Relaxed structures from a DFT study of the fcc Ir(001) / 6.8 F atoms per nm² / fcc Ir(001) junction

They can include metastable forms and reference structures, such as a clean host or a free molecule. Learned potentials proposed many of the starting structures, and made any amorphous part.

The stack (F4Ir84), relaxed in r2SCAN under constraints:
88
Lattice="7.69 0 0 0 7.69 0 0 0 33" pbc="T T F"
Ir 1.922 0 6.5
Ir 5.767 0 6.5
Ir 0 1.922 6.5
Ir 3.845 1.922 6.5
Ir 1.922 3.845 6.5
Ir 5.767 3.845 6.5
Ir 0 5.767 6.5
Ir 3.845 5.767 6.5
Ir 0 0 8.422
Ir 3.845 0 8.422
Ir 1.922 1.922 8.422
Ir 5.767 1.922 8.422
Ir 0 3.845 8.422
Ir 3.845 3.845 8.422
Ir 1.922 5.767 8.422
Ir 5.767 5.767 8.422
Ir 1.923 0.011 10.326
Ir 3.85 1.918 10.335
Ir 1.92 3.841 10.335
Ir 5.772 3.839 10.334
Ir 3.848 5.771 10.335
Ir 7.678 5.766 10.326
Ir 0.006 1.929 10.372
Ir 5.761 7.684 10.372
Ir 1.941 5.747 12.246
Ir 0.075 7.615 12.213
Ir 3.876 0.014 12.289
Ir 1.924 1.922 12.277
Ir 5.656 2.034 12.254
Ir 7.675 3.814 12.289
Ir 3.813 3.877 12.283
Ir 5.769 5.765 12.279
F 6.688 1.001 13.611
Ir 0.086 5.686 14.084
Ir 2.004 7.603 14.083
Ir 3.779 1.959 14.223
Ir 1.882 3.83 14.188
Ir 5.731 3.91 14.224
Ir 3.86 5.809 14.189
F 0.652 1.012 15.142
F 6.678 7.039 15.143
Ir 3.688 0.041 16.146
Ir 3.859 3.831 16.128
Ir 7.649 4.002 16.145
Ir 1.875 5.814 16.133
Ir 1.931 2.1 16.235
Ir 5.59 5.759 16.235
F 6.511 1.179 16.649
Ir 7.617 5.86 18.05
Ir 5.6 0.011 18.082
Ir 1.83 0.072 18.051
Ir 3.786 1.986 18.058
Ir 7.68 2.09 18.082
Ir 5.705 3.903 18.058
Ir 1.862 3.95 18.069
Ir 3.741 5.826 18.069
Ir 7.625 0.066 19.928
Ir 3.769 0.085 19.989
Ir 1.837 1.991 19.974
Ir 5.694 1.995 19.958
Ir 3.776 3.913 19.987
Ir 7.605 3.92 19.989
Ir 1.847 5.843 19.984
Ir 5.698 5.853 19.974
Ir 1.846 0.077 21.912
Ir 5.688 0.067 21.899
Ir 3.772 1.996 21.909
Ir 7.623 2.002 21.899
Ir 1.852 3.922 21.918
Ir 5.693 3.919 21.909
Ir 3.768 5.838 21.918
Ir 7.612 5.843 21.913
Ir 3.77 0.075 23.827
Ir 7.615 0.075 23.827
Ir 1.848 1.997 23.827
Ir 5.693 1.997 23.827
Ir 3.77 3.92 23.827
Ir 7.615 3.92 23.827
Ir 1.848 5.842 23.827
Ir 5.693 5.842 23.827
Ir 1.848 0.075 25.749
Ir 5.693 0.075 25.749
Ir 3.77 1.997 25.749
Ir 7.615 1.997 25.749
Ir 1.848 3.92 25.749
Ir 5.693 3.92 25.749
Ir 3.77 5.842 25.749
Ir 7.615 5.842 25.749

The stack (F4Ir84), relaxed in r2SCAN under constraints:
88
Lattice="7.69 0 0 0 7.69 0 0 0 33" pbc="T T F"
Ir 1.922 0 6.5
Ir 5.767 0 6.5
Ir 0 1.922 6.5
Ir 3.845 1.922 6.5
Ir 1.922 3.845 6.5
Ir 5.767 3.845 6.5
Ir 0 5.767 6.5
Ir 3.845 5.767 6.5
Ir 0 0 8.422
Ir 3.845 0 8.422
Ir 1.922 1.922 8.422
Ir 5.767 1.922 8.422
Ir 0 3.845 8.422
Ir 3.845 3.845 8.422
Ir 1.922 5.767 8.422
Ir 5.767 5.767 8.422
Ir 1.923 0.014 10.325
Ir 3.847 1.916 10.332
Ir 1.916 3.841 10.34
Ir 5.773 3.846 10.327
Ir 3.844 5.769 10.342
Ir 7.681 5.765 10.327
Ir 7.686 1.927 10.364
Ir 5.762 7.682 10.378
Ir 5.665 2.042 12.234
Ir 0.092 7.602 12.211
Ir 3.859 0.012 12.295
Ir 1.922 1.92 12.29
Ir 7.676 3.82 12.292
Ir 3.82 3.884 12.282
Ir 1.943 5.744 12.264
Ir 5.764 5.777 12.284
F 6.718 0.991 13.565
Ir 3.781 2.021 14.15
Ir 0.079 5.684 14.101
Ir 1.993 7.611 14.118
Ir 1.855 3.801 14.214
Ir 5.736 3.937 14.213
Ir 3.843 5.791 14.205
F 0.577 0.98 15.192
F 6.704 7.012 15.212
F 5.179 1.116 15.358
Ir 3.814 3.831 16.148
Ir 7.624 3.905 16.156
Ir 1.868 5.773 16.151
Ir 1.905 2.031 16.255
Ir 5.613 5.706 16.28
Ir 3.721 7.634 16.25
Ir 5.7 3.801 18.048
Ir 1.816 0.011 18.053
Ir 3.783 1.927 18.075
Ir 7.607 1.942 18.098
Ir 1.847 3.875 18.089
Ir 3.753 5.76 18.103
Ir 7.616 5.791 18.062
Ir 5.677 7.687 18.14
Ir 3.758 0.009 20.002
Ir 1.838 1.924 19.99
Ir 5.692 1.928 19.978
Ir 3.766 3.846 19.999
Ir 7.611 3.852 19.994
Ir 1.843 5.773 20
Ir 5.689 5.76 19.994
Ir 7.616 7.685 19.954
Ir 1.845 0.005 21.926
Ir 3.756 1.925 21.923
Ir 7.618 1.932 21.915
Ir 1.844 3.85 21.935
Ir 5.684 3.855 21.918
Ir 3.76 5.77 21.937
Ir 7.605 5.765 21.922
Ir 5.677 7.684 21.919
Ir 3.761 0.004 23.843
Ir 7.606 0.004 23.843
Ir 1.838 1.927 23.843
Ir 5.683 1.927 23.843
Ir 3.761 3.849 23.843
Ir 7.606 3.849 23.843
Ir 1.838 5.772 23.843
Ir 5.683 5.772 23.843
Ir 1.838 0.004 25.765
Ir 5.683 0.004 25.765
Ir 3.761 1.927 25.765
Ir 7.606 1.927 25.765
Ir 1.838 3.849 25.765
Ir 5.683 3.849 25.765
Ir 3.761 5.772 25.765
Ir 7.606 5.772 25.765

The stack (F4Ir76), relaxed in r2SCAN under constraints:
80
Lattice="7.69 0 0 0 7.69 0 0 0 33" pbc="T T F"
Ir 1.922 0 6.5
Ir 5.767 0 6.5
Ir 0 1.922 6.5
Ir 3.845 1.922 6.5
Ir 1.922 3.845 6.5
Ir 5.767 3.845 6.5
Ir 0 5.767 6.5
Ir 3.845 5.767 6.5
Ir 0 0 8.422
Ir 3.845 0 8.422
Ir 1.922 1.922 8.422
Ir 5.767 1.922 8.422
Ir 0 3.845 8.422
Ir 3.845 3.845 8.422
Ir 1.922 5.767 8.422
Ir 5.767 5.767 8.422
Ir 3.851 1.936 10.34
Ir 7.689 1.923 10.331
Ir 1.924 3.855 10.325
Ir 7.677 5.761 10.34
Ir 1.928 7.684 10.328
Ir 5.757 7.688 10.324
Ir 5.778 3.834 10.38
Ir 3.843 5.77 10.351
Ir 3.755 3.785 12.249
Ir 5.828 5.857 12.249
Ir 0.014 0.031 12.258
Ir 1.893 1.907 12.258
Ir 5.768 1.938 12.28
Ir 7.673 3.844 12.28
Ir 1.938 5.757 12.271
Ir 3.857 7.675 12.271
F 4.655 4.958 13.689
Ir 3.743 1.841 14.089
Ir 0.082 5.869 14.087
Ir 5.8 0.08 14.181
Ir 0.028 1.894 14.195
Ir 1.841 3.812 14.18
Ir 2.011 7.6 14.201
F 4.83 3.119 15.183
F 6.495 4.782 15.183
Ir 2.011 1.889 16.13
Ir 1.93 5.728 16.101
Ir 0.034 7.601 16.131
Ir 3.884 7.681 16.1
Ir 5.928 1.766 16.241
Ir 0.156 3.683 16.242
F 4.841 4.773 16.714
Ir 3.92 1.845 18.047
Ir 2.028 3.785 18.036
Ir 0.076 5.693 18.047
Ir 1.966 7.648 18.042
Ir 5.827 7.585 18.035
Ir 0.093 1.827 18.079
Ir 5.917 3.695 18.112
Ir 3.808 5.805 18.07
Ir 5.831 1.847 19.998
Ir 2.001 1.851 19.99
Ir 0.075 3.782 19.998
Ir 3.913 3.763 19.953
Ir 2.002 5.687 19.989
Ir 5.848 5.699 19.953
Ir 0.072 7.611 19.991
Ir 3.924 7.609 19.99
Ir 0.075 1.847 21.902
Ir 3.92 1.847 21.902
Ir 1.997 3.77 21.902
Ir 5.842 3.77 21.902
Ir 0.075 5.692 21.902
Ir 3.92 5.692 21.902
Ir 1.997 7.615 21.902
Ir 5.842 7.615 21.902
Ir 1.997 1.847 23.824
Ir 5.842 1.847 23.824
Ir 0.075 3.77 23.824
Ir 3.92 3.77 23.824
Ir 1.997 5.692 23.824
Ir 5.842 5.692 23.824
Ir 0.075 7.615 23.824
Ir 3.92 7.615 23.824

The stack (F4Ir84), relaxed in r2SCAN under constraints:
88
Lattice="7.69 0 0 0 7.69 0 0 0 33" pbc="T T F"
Ir 1.922 0 6.5
Ir 5.767 0 6.5
Ir 0 1.922 6.5
Ir 3.845 1.922 6.5
Ir 1.922 3.845 6.5
Ir 5.767 3.845 6.5
Ir 0 5.767 6.5
Ir 3.845 5.767 6.5
Ir 0 0 8.422
Ir 3.845 0 8.422
Ir 1.922 1.922 8.422
Ir 5.767 1.922 8.422
Ir 0 3.845 8.422
Ir 3.845 3.845 8.422
Ir 1.922 5.767 8.422
Ir 5.767 5.767 8.422
Ir 1.917 0.011 10.329
Ir 3.851 1.911 10.329
Ir 1.922 3.841 10.337
Ir 5.772 3.848 10.331
Ir 3.846 5.771 10.337
Ir 7.686 5.764 10.331
Ir 0 1.935 10.371
Ir 5.768 7.677 10.371
Ir 5.681 2.024 12.229
Ir 0.086 7.588 12.229
Ir 3.854 0.008 12.276
Ir 1.914 1.914 12.276
Ir 7.683 3.824 12.289
Ir 3.831 3.879 12.267
Ir 1.937 5.733 12.267
Ir 5.775 5.788 12.289
F 6.729 0.961 13.595
Ir 3.766 2.035 14.113
Ir 2.002 7.577 14.113
Ir 1.883 3.824 14.192
Ir 5.754 3.918 14.187
Ir 0.014 5.694 14.187
Ir 3.885 5.789 14.192
F 0.644 0.958 15.17
F 5.124 0.964 15.169
Ir 3.885 3.826 16.138
Ir 0.016 3.919 16.143
Ir 5.753 5.693 16.143
Ir 1.884 5.786 16.138
Ir 2.004 2.035 16.218
Ir 3.764 7.578 16.218
F 6.729 0.961 16.746
Ir 5.774 3.823 18.046
Ir 7.684 5.789 18.046
Ir 1.914 0.007 18.061
Ir 3.855 1.915 18.061
Ir 0.088 2.026 18.107
Ir 1.936 3.879 18.068
Ir 3.833 5.733 18.068
Ir 5.681 7.585 18.107
Ir 5.77 1.933 19.944
Ir 7.688 7.678 19.944
Ir 3.849 0.01 19.992
Ir 1.92 1.911 19.992
Ir 3.846 3.839 19.986
Ir 7.688 3.851 19.989
Ir 1.923 5.772 19.986
Ir 5.771 5.761 19.989
Ir 1.92 0.002 21.921
Ir 0.008 1.925 21.903
Ir 3.849 1.92 21.921
Ir 1.929 3.847 21.924
Ir 5.769 3.841 21.912
Ir 0 5.771 21.912
Ir 3.84 5.765 21.923
Ir 5.761 7.686 21.903
Ir 0.001 -0.001 23.832
Ir 3.846 -0.001 23.832
Ir 1.923 1.922 23.832
Ir 5.768 1.922 23.832
Ir 0.001 3.844 23.832
Ir 3.846 3.844 23.832
Ir 1.923 5.767 23.832
Ir 5.768 5.767 23.832
Ir 1.923 -0.001 25.754
Ir 5.768 -0.001 25.754
Ir 0.001 1.922 25.754
Ir 3.846 1.922 25.754
Ir 1.923 3.844 25.754
Ir 5.768 3.844 25.754
Ir 0.001 5.767 25.754
Ir 3.846 5.767 25.754

The stack (F4Ir76), relaxed in r2SCAN under constraints:
80
Lattice="7.69 0 0 0 7.69 0 0 0 33" pbc="T T F"
Ir 1.922 0 6.5
Ir 5.767 0 6.5
Ir 0 1.922 6.5
Ir 3.845 1.922 6.5
Ir 1.922 3.845 6.5
Ir 5.767 3.845 6.5
Ir 0 5.767 6.5
Ir 3.845 5.767 6.5
Ir 0 0 8.422
Ir 3.845 0 8.422
Ir 1.922 1.922 8.422
Ir 5.767 1.922 8.422
Ir 0 3.845 8.422
Ir 3.845 3.845 8.422
Ir 1.922 5.767 8.422
Ir 5.767 5.767 8.422
Ir 3.856 1.928 10.328
Ir 7.687 1.924 10.335
Ir 1.919 3.849 10.331
Ir 0.003 5.763 10.331
Ir 1.926 7.689 10.335
Ir 5.756 7.684 10.328
Ir 5.781 3.845 10.371
Ir 3.832 5.767 10.371
Ir 3.743 3.758 12.229
Ir 5.869 5.854 12.229
Ir 0.034 0.014 12.266
Ir 1.889 1.908 12.266
Ir 5.759 1.931 12.276
Ir 7.669 3.851 12.288
Ir 1.943 5.761 12.288
Ir 3.854 7.682 12.276
F 4.806 4.806 13.592
Ir 5.879 0.079 14.114
Ir 3.734 1.843 14.114
Ir 7.67 1.962 14.197
Ir 1.848 3.831 14.187
Ir 0.075 5.781 14.187
Ir 1.943 7.65 14.197
F 4.807 3.202 15.165
F 4.807 6.41 15.166
Ir 1.943 1.962 16.134
Ir 0.074 3.831 16.144
Ir 1.848 5.781 16.144
Ir 7.67 7.65 16.134
Ir 3.734 0.079 16.218
Ir 5.879 1.843 16.218
F 4.806 4.806 16.739
Ir 1.943 3.851 18.043
Ir 7.669 5.761 18.043
Ir 1.889 0.014 18.065
Ir 0.034 1.908 18.065
Ir 3.854 1.93 18.055
Ir 5.869 3.758 18.103
Ir 3.743 5.854 18.103
Ir 5.759 7.682 18.055
Ir 1.926 1.924 19.996
Ir 5.756 1.928 20.003
Ir 0.003 3.849 20
Ir 3.832 3.845 19.961
Ir 1.919 5.763 20.001
Ir 5.781 5.767 19.961
Ir 3.856 7.684 20.003
Ir 7.687 7.688 19.996
Ir 1.922 0 21.909
Ir 5.767 0 21.909
Ir 0 1.922 21.909
Ir 3.845 1.922 21.909
Ir 1.922 3.845 21.909
Ir 5.767 3.845 21.909
Ir 0 5.767 21.909
Ir 3.845 5.767 21.909
Ir 0 0 23.831
Ir 3.845 0 23.831
Ir 1.922 1.922 23.831
Ir 5.767 1.922 23.831
Ir 0 3.845 23.831
Ir 3.845 3.845 23.831
Ir 1.922 5.767 23.831
Ir 5.767 5.767 23.831

The stack (F4Ir84), relaxed in r2SCAN under constraints:
88
Lattice="7.69 0 0 0 7.69 0 0 0 33" pbc="T T F"
Ir 1.922 0 6.5
Ir 5.767 0 6.5
Ir 0 1.922 6.5
Ir 3.845 1.922 6.5
Ir 1.922 3.845 6.5
Ir 5.767 3.845 6.5
Ir 0 5.767 6.5
Ir 3.845 5.767 6.5
Ir 0 0 8.422
Ir 3.845 0 8.422
Ir 1.922 1.922 8.422
Ir 5.767 1.922 8.422
Ir 0 3.845 8.422
Ir 3.845 3.845 8.422
Ir 1.922 5.767 8.422
Ir 5.767 5.767 8.422
Ir 1.926 0.008 10.328
Ir 3.863 1.92 10.335
Ir 1.911 3.844 10.341
Ir 5.774 3.844 10.333
Ir 3.846 5.769 10.329
Ir 7.676 5.786 10.33
Ir 5.751 0 10.375
Ir 7.683 1.924 10.371
Ir 1.935 5.754 12.237
Ir 3.877 0.005 12.288
Ir 1.926 1.907 12.253
Ir 5.7 2.012 12.273
Ir 7.67 3.841 12.27
Ir 3.836 3.859 12.257
Ir 5.763 5.773 12.287
Ir 0.08 7.629 12.251
F 6.823 1.084 13.721
Ir 1.974 3.85 14.084
Ir 0.075 5.697 14.102
Ir 1.991 7.641 14.125
Ir 3.804 1.901 14.21
Ir 5.677 3.904 14.207
Ir 3.823 5.801 14.196
F 0.784 2.539 15.07
F 6.734 7.086 15.265
Ir 3.708 0.036 16.113
Ir 3.691 3.827 16.129
Ir 1.838 5.722 16.113
Ir 5.522 1.985 16.2
Ir 7.436 3.933 16.223
Ir 5.536 5.772 16.244
F 0.693 0.855 16.618
Ir 3.638 1.932 18.041
Ir 1.75 3.852 18.043
Ir 5.59 0.028 18.075
Ir 7.431 1.998 18.08
Ir 5.576 3.872 18.092
Ir 3.678 5.764 18.074
Ir 7.533 5.785 18.061
Ir 1.818 7.611 18.059
Ir 7.52 0.013 19.94
Ir 1.761 1.935 19.934
Ir 3.653 0.015 19.98
Ir 5.587 1.926 19.986
Ir 7.528 3.841 19.984
Ir 3.666 3.857 19.987
Ir 1.739 5.78 19.982
Ir 5.603 5.782 19.975
Ir 1.746 0.009 21.889
Ir 5.595 0.009 21.914
Ir 3.67 1.934 21.903
Ir 7.507 1.942 21.899
Ir 1.744 3.857 21.91
Ir 5.591 3.862 21.924
Ir 3.674 5.778 21.918
Ir 7.508 5.779 21.916
Ir 3.668 0.013 23.825
Ir 7.513 0.013 23.825
Ir 1.745 1.936 23.825
Ir 5.59 1.936 23.825
Ir 3.668 3.858 23.825
Ir 7.513 3.858 23.825
Ir 1.745 5.781 23.825
Ir 5.59 5.781 23.825
Ir 1.745 0.013 25.748
Ir 5.59 0.013 25.748
Ir 3.668 1.936 25.748
Ir 7.513 1.936 25.748
Ir 1.745 3.858 25.748
Ir 5.59 3.858 25.748
Ir 3.668 5.781 25.748
Ir 7.513 5.781 25.748

The stack (F4Ir76), relaxed in r2SCAN under constraints:
80
Lattice="7.69 0 0 0 7.69 0 0 0 33" pbc="T T F"
Ir 1.922 0 6.5
Ir 5.767 0 6.5
Ir 0 1.922 6.5
Ir 3.845 1.922 6.5
Ir 1.922 3.845 6.5
Ir 5.767 3.845 6.5
Ir 0 5.767 6.5
Ir 3.845 5.767 6.5
Ir 0 0 8.422
Ir 3.845 0 8.422
Ir 1.922 1.922 8.422
Ir 5.767 1.922 8.422
Ir 0 3.845 8.422
Ir 3.845 3.845 8.422
Ir 1.922 5.767 8.422
Ir 5.767 5.767 8.422
Ir 1.91 0.017 10.33
Ir 5.77 0 10.327
Ir 3.849 1.93 10.328
Ir 5.787 3.84 10.334
Ir 0.007 5.765 10.332
Ir 3.835 5.766 10.34
Ir 7.674 1.92 10.373
Ir 1.916 3.845 10.37
Ir 3.859 7.674 12.238
Ir 7.687 0.003 12.287
Ir 2.005 1.859 12.25
Ir 5.8 1.924 12.288
Ir 3.85 3.827 12.253
Ir 7.622 3.932 12.271
Ir 1.903 5.761 12.268
Ir 5.76 5.779 12.256
F 1.057 3.005 13.717
Ir 3.916 1.87 14.126
Ir 3.898 5.77 14.083
Ir 1.999 7.614 14.103
Ir 5.748 0.031 14.2
Ir 5.729 3.818 14.21
Ir 7.602 5.822 14.209
F 2.712 4.449 15.063
F 0.969 1.32 15.258
Ir 5.641 1.95 16.111
Ir 5.622 5.738 16.121
Ir 3.769 7.637 16.112
Ir 7.454 3.899 16.195
Ir 1.681 5.844 16.218
Ir 7.472 7.689 16.238
F 2.623 2.763 16.604
Ir 3.748 1.836 18.05
Ir 5.57 3.845 18.033
Ir 3.683 5.766 18.034
Ir 1.777 0.007 18.053
Ir 7.52 1.942 18.068
Ir 1.675 3.91 18.071
Ir 7.511 5.785 18.083
Ir 5.611 7.68 18.065
Ir 3.696 3.849 19.948
Ir 3.673 0.004 19.989
Ir 7.535 0.003 19.981
Ir 1.764 1.923 19.951
Ir 5.584 1.928 19.987
Ir 7.521 3.839 19.993
Ir 1.77 5.752 19.991
Ir 5.601 5.769 19.994
Ir 1.758 0.001 21.899
Ir 5.603 0.001 21.899
Ir 3.68 1.924 21.899
Ir 7.525 1.924 21.899
Ir 1.758 3.846 21.899
Ir 5.603 3.846 21.899
Ir 3.68 5.769 21.899
Ir 7.525 5.769 21.899
Ir 3.68 0.001 23.821
Ir 7.525 0.001 23.821
Ir 1.758 1.924 23.821
Ir 5.603 1.924 23.821
Ir 3.68 3.846 23.821
Ir 7.525 3.846 23.821
Ir 1.758 5.769 23.821
Ir 5.603 5.769 23.821

The stack (F4Ir84), relaxed in r2SCAN under constraints:
88
Lattice="7.69 0 0 0 7.69 0 0 0 33" pbc="T T F"
Ir 1.922 0 6.5
Ir 5.767 0 6.5
Ir 0 1.922 6.5
Ir 3.845 1.922 6.5
Ir 1.922 3.845 6.5
Ir 5.767 3.845 6.5
Ir 0 5.767 6.5
Ir 3.845 5.767 6.5
Ir 0 0 8.422
Ir 3.845 0 8.422
Ir 1.922 1.922 8.422
Ir 5.767 1.922 8.422
Ir 0 3.845 8.422
Ir 3.845 3.845 8.422
Ir 1.922 5.767 8.422
Ir 5.767 5.767 8.422
Ir 1.93 0.011 10.315
Ir 3.856 1.925 10.341
Ir 1.918 3.846 10.331
Ir 3.851 5.765 10.329
Ir 7.677 5.756 10.32
Ir 0.005 1.929 10.368
Ir 5.769 3.812 10.363
Ir 5.759 7.678 10.363
Ir 1.928 5.757 12.238
Ir 0.026 7.666 12.184
Ir 3.84 0.011 12.258
Ir 1.914 1.932 12.279
Ir 5.773 1.95 12.298
Ir 7.681 3.818 12.296
Ir 3.825 3.888 12.266
Ir 5.757 5.8 12.281
Ir 0.07 5.72 14.05
Ir 1.949 7.63 14.062
F 5.831 1.215 14.238
Ir 3.777 1.978 14.214
Ir 1.891 3.83 14.176
Ir 5.721 3.983 14.196
Ir 3.829 5.835 14.183
F 0.544 1.122 14.998
F 6.714 7.033 15.173
Ir 3.639 0.032 16.148
Ir 3.827 3.845 16.124
Ir 7.622 4.011 16.13
Ir 1.837 5.829 16.116
Ir 1.883 2.093 16.194
Ir 5.563 5.766 16.226
F 6.499 1.161 16.667
Ir 1.785 0.074 18.034
Ir 3.743 1.985 18.033
Ir 5.672 3.904 18.045
Ir 1.833 3.952 18.049
Ir 7.581 5.858 18.042
Ir 5.558 0.009 18.076
Ir 7.657 2.101 18.065
Ir 3.709 5.829 18.055
Ir 7.588 0.069 19.912
Ir 5.658 1.999 19.941
Ir 3.732 0.089 19.977
Ir 1.804 1.995 19.962
Ir 3.742 3.914 19.97
Ir 7.572 3.922 19.976
Ir 1.812 5.844 19.967
Ir 5.662 5.852 19.964
Ir 1.81 0.079 21.897
Ir 5.653 0.07 21.884
Ir 3.736 1.998 21.896
Ir 7.587 2.004 21.884
Ir 1.817 3.925 21.904
Ir 5.658 3.92 21.895
Ir 3.733 5.841 21.903
Ir 7.577 5.845 21.899
Ir 3.735 0.077 23.812
Ir 7.58 0.077 23.812
Ir 1.812 1.999 23.812
Ir 5.657 1.999 23.812
Ir 3.735 3.922 23.812
Ir 7.58 3.922 23.812
Ir 1.812 5.844 23.812
Ir 5.657 5.844 23.812
Ir 1.812 0.077 25.735
Ir 5.657 0.077 25.735
Ir 3.735 1.999 25.735
Ir 7.58 1.999 25.735
Ir 1.812 3.922 25.735
Ir 5.657 3.922 25.735
Ir 3.735 5.844 25.735
Ir 7.58 5.844 25.735

The stack (F4Ir85), relaxed in r2SCAN under constraints:
89
Lattice="7.69 0 0 0 7.69 0 0 0 33" pbc="T T F"
Ir 1.922 0 6.5
Ir 5.767 0 6.5
Ir 0 1.922 6.5
Ir 3.845 1.922 6.5
Ir 1.922 3.845 6.5
Ir 5.767 3.845 6.5
Ir 0 5.767 6.5
Ir 3.845 5.767 6.5
Ir 0 0 8.422
Ir 3.845 0 8.422
Ir 1.922 1.922 8.422
Ir 5.767 1.922 8.422
Ir 0 3.845 8.422
Ir 3.845 3.845 8.422
Ir 1.922 5.767 8.422
Ir 5.767 5.767 8.422
Ir 1.926 0.006 10.32
Ir 3.847 1.919 10.336
Ir 1.922 3.842 10.341
Ir 5.771 3.843 10.335
Ir 3.848 5.769 10.341
Ir 7.684 5.764 10.319
Ir 5.762 0.001 10.37
Ir 7.689 1.929 10.37
Ir 5.654 2.038 12.248
Ir 1.942 5.748 12.248
Ir 0.087 7.603 12.21
Ir 3.882 0.014 12.292
Ir 1.928 1.919 12.271
Ir 7.677 3.809 12.293
Ir 3.815 3.875 12.299
Ir 5.771 5.762 12.272
F 6.694 0.996 13.589
Ir 0.071 5.678 14.082
Ir 2.012 7.62 14.081
Ir 3.795 1.958 14.246
Ir 1.862 3.808 14.19
Ir 5.733 3.895 14.248
Ir 3.883 5.828 14.19
F 0.636 1.073 15.119
F 6.618 7.055 15.12
Ir 1.97 5.721 16.013
Ir 3.734 0.1 16.183
Ir 3.789 3.902 16.169
Ir 7.591 3.957 16.183
Ir 5.659 2.031 16.252
Ir 1.88 2.128 16.297
Ir 5.562 5.811 16.297
F 0.558 7.133 16.755
Ir 5.638 0.112 18.138
Ir 3.769 2.04 18.139
Ir 7.579 2.053 18.138
Ir 5.653 3.921 18.139
Ir 1.805 3.992 18.131
Ir 3.7 5.884 18.132
Ir 1.878 0.216 18.224
Ir 7.474 5.812 18.224
Ir 7.575 0.117 20.024
Ir 3.717 0.113 20.074
Ir 5.662 2.028 20.074
Ir 1.815 2.061 20.076
Ir 3.728 3.964 20.071
Ir 7.579 3.974 20.075
Ir 1.807 5.884 20.06
Ir 5.63 5.877 20.076
Ir 1.808 0.119 21.998
Ir 5.656 0.117 22.01
Ir 3.736 2.038 22.008
Ir 7.575 2.037 22.011
Ir 1.808 3.956 22.002
Ir 5.653 3.955 22.008
Ir 3.735 5.884 22.002
Ir 7.572 5.884 22
Ir 3.732 0.115 23.921
Ir 7.577 0.115 23.921
Ir 1.809 2.037 23.921
Ir 5.654 2.037 23.921
Ir 3.732 3.96 23.921
Ir 7.577 3.96 23.921
Ir 1.809 5.882 23.921
Ir 5.654 5.882 23.921
Ir 1.809 0.115 25.844
Ir 5.654 0.115 25.844
Ir 3.732 2.037 25.844
Ir 7.577 2.037 25.844
Ir 1.809 3.96 25.844
Ir 5.654 3.96 25.844
Ir 3.732 5.882 25.844
Ir 7.577 5.882 25.844

The stack (F4Ir77), relaxed in r2SCAN under constraints:
81
Lattice="7.69 0 0 0 7.69 0 0 0 33" pbc="T T F"
Ir 1.922 0 6.5
Ir 5.767 0 6.5
Ir 0 1.922 6.5
Ir 3.845 1.922 6.5
Ir 1.922 3.845 6.5
Ir 5.767 3.845 6.5
Ir 0 5.767 6.5
Ir 3.845 5.767 6.5
Ir 0 0 8.422
Ir 3.845 0 8.422
Ir 1.922 1.922 8.422
Ir 5.767 1.922 8.422
Ir 0 3.845 8.422
Ir 3.845 3.845 8.422
Ir 1.922 5.767 8.422
Ir 5.767 5.767 8.422
Ir 3.839 1.929 10.34
Ir 7.685 1.9 10.333
Ir 5.784 3.846 10.334
Ir 0.001 5.767 10.347
Ir 3.868 5.773 10.334
Ir 1.921 7.674 10.333
Ir 5.771 7.686 10.334
Ir 1.924 3.844 10.38
Ir 7.622 3.739 12.199
Ir 2.028 5.836 12.2
Ir 3.847 0.039 12.287
Ir 1.92 1.905 12.289
Ir 5.729 1.919 12.288
Ir 3.862 3.847 12.288
Ir 5.801 5.764 12.291
Ir 0.003 7.657 12.291
F 1.249 4.518 13.669
Ir 7.62 1.832 14.121
Ir 3.937 5.838 14.122
Ir 1.907 0.004 14.241
Ir 3.84 1.928 14.172
Ir 5.764 3.861 14.239
Ir 5.712 0.055 14.259
Ir 7.531 5.926 14.406
F 1.176 2.884 15.3
F 2.884 4.59 15.297
Ir 3.769 0.06 16.168
Ir 7.64 0.149 16.225
Ir 5.708 1.999 16.169
Ir 5.619 5.817 16.226
Ir 7.489 4.027 16.338
Ir 1.742 5.969 16.336
F 2.81 2.959 16.828
Ir 1.827 0.148 18.125
Ir 5.687 0.08 18.12
Ir 7.576 2.036 18.148
Ir 5.62 3.941 18.126
Ir 3.731 5.883 18.146
Ir 3.849 1.918 18.17
Ir 1.726 4.042 18.208
Ir 7.561 5.899 18.17
Ir 1.814 2.025 20.048
Ir 3.743 3.954 20.049
Ir 3.732 0.112 20.083
Ir 7.582 0.113 20.077
Ir 5.656 2.036 20.082
Ir 7.578 3.949 20.097
Ir 1.82 5.88 20.098
Ir 5.655 5.877 20.077
Ir 1.814 0.109 21.994
Ir 5.659 0.109 21.994
Ir 3.737 2.032 21.994
Ir 7.582 2.032 21.994
Ir 1.814 3.954 21.994
Ir 5.659 3.954 21.994
Ir 3.737 5.877 21.994
Ir 7.582 5.877 21.994
Ir 3.737 0.109 23.917
Ir 7.582 0.109 23.917
Ir 1.814 2.032 23.917
Ir 5.659 2.032 23.917
Ir 3.737 3.954 23.917
Ir 7.582 3.954 23.917
Ir 1.814 5.877 23.917
Ir 5.659 5.877 23.917
